Relaxed structures from a DFT study of the reaction Te (adatom) + P (top layer) → Te (top layer) + P (adatom) (an adatom's exchange into the top layer) on clean InP(110)

They can include metastable forms and reference structures, such as a clean host or a free molecule. Learned potentials proposed many of the starting structures, and made any amorphous part.

A slab (H12In30P30Te), relaxed in r2SCAN+rVV10 with the first 24 atoms held:
73
Lattice="12.4857 0 0 0 11.7716 0 0 0 25" pbc="T T F"
H 0 1.01 6
H 4.162 1.01 6
H 8.324 1.01 6
H 0 6.896 6
H 4.162 6.896 6
H 8.324 6.896 6
H 2.081 3.589 6.261
H 6.243 3.589 6.261
H 10.405 3.589 6.261
H 2.081 9.475 6.261
H 6.243 9.475 6.261
H 10.405 9.475 6.261
In 0 0 7.429
In 4.162 0 7.429
In 8.324 0 7.429
P 2.081 4.414 7.429
P 6.243 4.414 7.429
P 10.405 4.414 7.429
In 0 5.886 7.429
In 4.162 5.886 7.429
In 8.324 5.886 7.429
P 2.081 10.3 7.429
P 6.243 10.3 7.429
P 10.405 10.3 7.429
In 2.081 2.838 9.448
P 4.167 1.379 9.54
P 8.324 1.374 9.543
P 12.479 1.379 9.541
In 6.249 2.861 9.485
In 10.398 2.862 9.485
P 4.167 7.296 9.513
P 8.324 7.276 9.54
P 12.48 7.296 9.514
In 2.081 8.763 9.491
In 6.249 8.762 9.484
In 10.399 8.762 9.484
P 2.081 4.376 11.486
In 4.196 5.806 11.547
In 12.451 5.806 11.549
P 6.25 4.298 11.602
P 10.398 4.297 11.603
In 8.324 5.789 11.593
P 2.08 10.172 11.63
P 6.238 10.174 11.619
P 10.41 10.174 11.62
In 0.003 11.669 11.598
In 4.158 11.667 11.596
In 8.324 11.663 11.602
In 2.084 2.954 13.572
P 0.022 1.434 13.665
P 4.142 1.431 13.663
P 8.324 1.401 13.672
P 0.015 7.207 13.659
P 4.144 7.208 13.657
P 8.322 7.26 13.694
In 6.241 2.883 13.775
In 10.406 2.884 13.778
In 2.08 8.705 13.787
In 6.217 8.714 13.77
In 10.429 8.713 13.772
In 0.018 11.299 15.316
In 4.143 11.298 15.316
In 8.324 11.262 15.312
In 4.174 5.415 15.448
In 8.32 5.384 15.382
In 12.469 5.41 15.446
P 6.246 4.116 16.028
P 10.393 4.118 16.03
P 2.081 10.038 15.982
P 6.224 10.046 15.962
P 10.423 10.047 15.962
P 2.071 3.837 16.054
Te 2.084 6.154 17.281

A slab (H12In30P30Te), relaxed in r2SCAN+rVV10 with the first 24 atoms held:
73
Lattice="12.4857 0 0 0 11.7716 0 0 0 25" pbc="T T F"
H 0 1.01 6
H 4.162 1.01 6
H 8.324 1.01 6
H 0 6.896 6
H 4.162 6.896 6
H 8.324 6.896 6
H 2.081 3.589 6.261
H 6.243 3.589 6.261
H 10.405 3.589 6.261
H 2.081 9.475 6.261
H 6.243 9.475 6.261
H 10.405 9.475 6.261
In 0 0 7.429
In 4.162 0 7.429
In 8.324 0 7.429
P 2.081 4.414 7.429
P 6.243 4.414 7.429
P 10.405 4.414 7.429
In 0 5.886 7.429
In 4.162 5.886 7.429
In 8.324 5.886 7.429
P 2.081 10.3 7.429
P 6.243 10.3 7.429
P 10.405 10.3 7.429
P 0.003 1.425 9.516
P 4.161 1.393 9.531
P 8.323 1.397 9.527
In 2.092 2.882 9.489
In 6.241 2.873 9.474
In 10.398 2.878 9.485
P 0.002 7.256 9.537
P 4.165 7.26 9.548
P 8.321 7.26 9.547
In 2.078 8.731 9.465
In 6.242 8.74 9.476
In 10.41 8.73 9.466
P 10.46 10.202 11.549
In 4.126 11.625 11.539
In 8.362 11.628 11.531
P 2.091 4.313 11.615
P 6.243 4.261 11.621
P 10.395 4.311 11.608
In -0.001 5.787 11.598
In 4.179 5.786 11.626
In 8.307 5.781 11.619
P 2.028 10.199 11.551
P 6.245 10.202 11.578
In 0.002 11.745 11.573
In 6.245 2.492 13.574
P 4.126 7.398 13.617
P 8.36 7.394 13.611
P 4.064 1.278 13.658
P 8.424 1.277 13.655
P -0.001 1.437 13.686
P 12.484 7.274 13.682
In 2.033 8.815 13.718
In 10.449 8.816 13.715
In 2.096 2.917 13.786
In 10.388 2.918 13.78
In 6.245 8.801 13.752
P 6.249 4.568 14.922
In 0.002 11.308 15.333
In 0.003 5.405 15.381
In 4.139 11.2 15.36
In 8.351 11.203 15.361
In 4.034 5.698 15.455
In 8.465 5.711 15.462
P 2.107 4.181 16.019
P 10.383 4.182 16.015
P 2.037 10.002 15.997
P 6.246 10.012 16.015
P 10.451 10.002 15.995
Te 6.252 5.339 17.39

A slab (H12In30P30Te), relaxed in r2SCAN+rVV10 with the first 24 atoms held:
73
Lattice="12.4857 0 0 0 11.7716 0 0 0 25" pbc="T T F"
H 0 1.01 6
H 4.162 1.01 6
H 8.324 1.01 6
H 0 6.896 6
H 4.162 6.896 6
H 8.324 6.896 6
H 2.081 3.589 6.261
H 6.243 3.589 6.261
H 10.405 3.589 6.261
H 2.081 9.475 6.261
H 6.243 9.475 6.261
H 10.405 9.475 6.261
In 0 0 7.429
In 4.162 0 7.429
In 8.324 0 7.429
P 2.081 4.414 7.429
P 6.243 4.414 7.429
P 10.405 4.414 7.429
In 0 5.886 7.429
In 4.162 5.886 7.429
In 8.324 5.886 7.429
P 2.081 10.3 7.429
P 6.243 10.3 7.429
P 10.405 10.3 7.429
P 0.001 1.394 9.53
P 4.163 1.426 9.514
P 8.324 1.394 9.53
In 2.072 2.88 9.486
In 6.253 2.88 9.486
In 10.405 2.872 9.474
P 4.162 7.255 9.538
P 8.327 7.26 9.547
P 12.484 7.259 9.549
In 2.086 8.729 9.465
In 6.238 8.73 9.465
In 10.406 8.738 9.475
P 2.136 10.202 11.55
In 0.036 11.626 11.537
In 8.29 11.626 11.537
P 2.072 4.311 11.613
P 6.254 4.31 11.612
P 10.406 4.258 11.622
In 4.163 5.785 11.601
In 8.344 5.782 11.622
In 12.468 5.781 11.625
P 6.19 10.202 11.55
P 10.406 10.199 11.58
In 4.163 11.747 11.573
In 10.406 2.492 13.58
P 0.038 7.395 13.615
P 8.289 7.396 13.612
P 0.101 1.275 13.659
P 8.227 1.275 13.659
P 4.163 1.436 13.688
P 4.163 7.273 13.683
In 2.129 8.815 13.714
In 6.197 8.816 13.714
In 2.066 2.918 13.783
In 6.26 2.916 13.783
In 10.407 8.796 13.754
P 10.409 4.57 14.928
In 4.163 11.305 15.335
In 4.164 5.404 15.383
In 0.026 11.199 15.364
In 8.301 11.199 15.364
In 0.141 5.708 15.464
In 8.189 5.701 15.452
P 2.06 4.181 16.02
P 6.27 4.181 16.019
P 2.128 9.998 15.995
P 6.199 9.998 15.995
P 10.406 10.009 16.017
Te 10.412 5.362 17.391

A slab (H12In30P30Te), relaxed in r2SCAN+rVV10 with the first 24 atoms held:
73
Lattice="12.4857 0 0 0 11.7716 0 0 0 25" pbc="T T F"
H 0 1.01 6
H 4.162 1.01 6
H 8.324 1.01 6
H 0 6.896 6
H 4.162 6.896 6
H 8.324 6.896 6
H 2.081 3.589 6.261
H 6.243 3.589 6.261
H 10.405 3.589 6.261
H 2.081 9.475 6.261
H 6.243 9.475 6.261
H 10.405 9.475 6.261
In 0 0 7.429
In 4.162 0 7.429
In 8.324 0 7.429
P 2.081 4.414 7.429
P 6.243 4.414 7.429
P 10.405 4.414 7.429
In 0 5.886 7.429
In 4.162 5.886 7.429
In 8.324 5.886 7.429
P 2.081 10.3 7.429
P 6.243 10.3 7.429
P 10.405 10.3 7.429
In 2.081 2.843 9.441
P 4.168 1.38 9.536
P 12.479 1.38 9.535
In 6.251 2.865 9.486
In 10.397 2.865 9.486
P 4.173 7.292 9.523
P 8.324 7.276 9.536
P 12.475 7.292 9.523
In 2.081 8.749 9.479
In 6.253 8.758 9.484
In 10.394 8.758 9.484
P 8.324 1.371 9.551
P 2.081 4.399 11.47
P 6.266 4.333 11.596
P 10.382 4.333 11.595
In 4.198 5.823 11.576
In 12.449 5.823 11.576
In 8.324 5.861 11.635
P 2.081 10.146 11.613
P 6.249 10.143 11.63
P 10.399 10.143 11.63
In 4.175 11.616 11.559
In 8.324 11.642 11.603
In 12.473 11.615 11.558
In 2.08 2.809 13.427
P -0.001 1.388 13.561
P 4.162 1.388 13.564
P 8.324 1.374 13.668
In 6.246 2.834 13.695
In 10.401 2.834 13.695
P 0.004 7.243 13.72
P 4.157 7.242 13.72
P 8.325 7.35 13.756
In 2.08 8.763 13.813
In 6.197 8.833 13.887
In 10.451 8.835 13.889
In 4.314 5.329 15.34
In 12.334 5.33 15.341
In 8.324 5.385 15.323
In 8.326 11.312 15.426
In 0.178 11.591 15.543
In 3.989 11.582 15.54
P 2.08 4.079 15.695
P 6.307 4.029 15.996
P 10.34 4.029 15.997
P 2.081 10 15.998
P 6.144 10.227 16.035
P 10.508 10.23 16.036
Te 2.075 1.989 17.072

A slab (H12In30P30Te), relaxed in r2SCAN+rVV10 with the first 24 atoms held:
73
Lattice="12.4857 0 0 0 11.7716 0 0 0 25" pbc="T T F"
H 0 1.01 6
H 4.162 1.01 6
H 8.324 1.01 6
H 0 6.896 6
H 4.162 6.896 6
H 8.324 6.896 6
H 2.081 3.589 6.261
H 6.243 3.589 6.261
H 10.405 3.589 6.261
H 2.081 9.475 6.261
H 6.243 9.475 6.261
H 10.405 9.475 6.261
In 0 0 7.429
In 4.162 0 7.429
In 8.324 0 7.429
P 2.081 4.414 7.429
P 6.243 4.414 7.429
P 10.405 4.414 7.429
In 0 5.886 7.429
In 4.162 5.886 7.429
In 8.324 5.886 7.429
P 2.081 10.3 7.429
P 6.243 10.3 7.429
P 10.405 10.3 7.429
P 0.001 1.375 9.549
P 4.154 1.382 9.539
P 8.328 1.39 9.528
In 6.241 2.847 9.461
In 2.076 2.86 9.48
In 10.411 2.861 9.481
P 0.004 7.278 9.536
P 4.155 7.284 9.526
P 8.329 7.289 9.519
In 2.08 8.763 9.491
In 6.241 8.753 9.478
In 10.409 8.754 9.475
P 6.255 4.341 11.528
P 2.077 4.318 11.597
P 10.403 4.304 11.597
In 4.166 5.788 11.564
In 8.338 5.804 11.562
In 12.472 5.788 11.583
P 2.084 10.174 11.632
P 6.244 10.187 11.592
P 10.394 10.184 11.592
In 4.166 11.673 11.599
In 8.321 11.679 11.577
In 12.481 11.666 11.612
P 8.291 1.41 13.636
P 4.241 1.431 13.657
P 12.456 1.413 13.695
In 2.11 2.789 13.658
In 6.291 3.04 13.723
P 4.189 7.229 13.653
P 8.288 7.209 13.669
P 12.463 7.308 13.656
In 6.251 8.748 13.744
In 10.336 8.747 13.739
In 10.349 2.892 13.762
In 2.118 8.732 13.8
In 4.19 11.312 15.319
In 8.297 11.307 15.313
In 12.477 11.251 15.321
In 12.169 5.521 15.366
In 4.462 5.677 15.61
In 8.234 5.615 15.665
P 10.246 4.119 16.027
P 6.242 10.027 15.968
P 10.376 10.036 15.954
P 2.103 10.064 15.983
P 6.051 3.642 16.174
Te 2.057 4.241 16.155
P 6.338 5.653 17.265
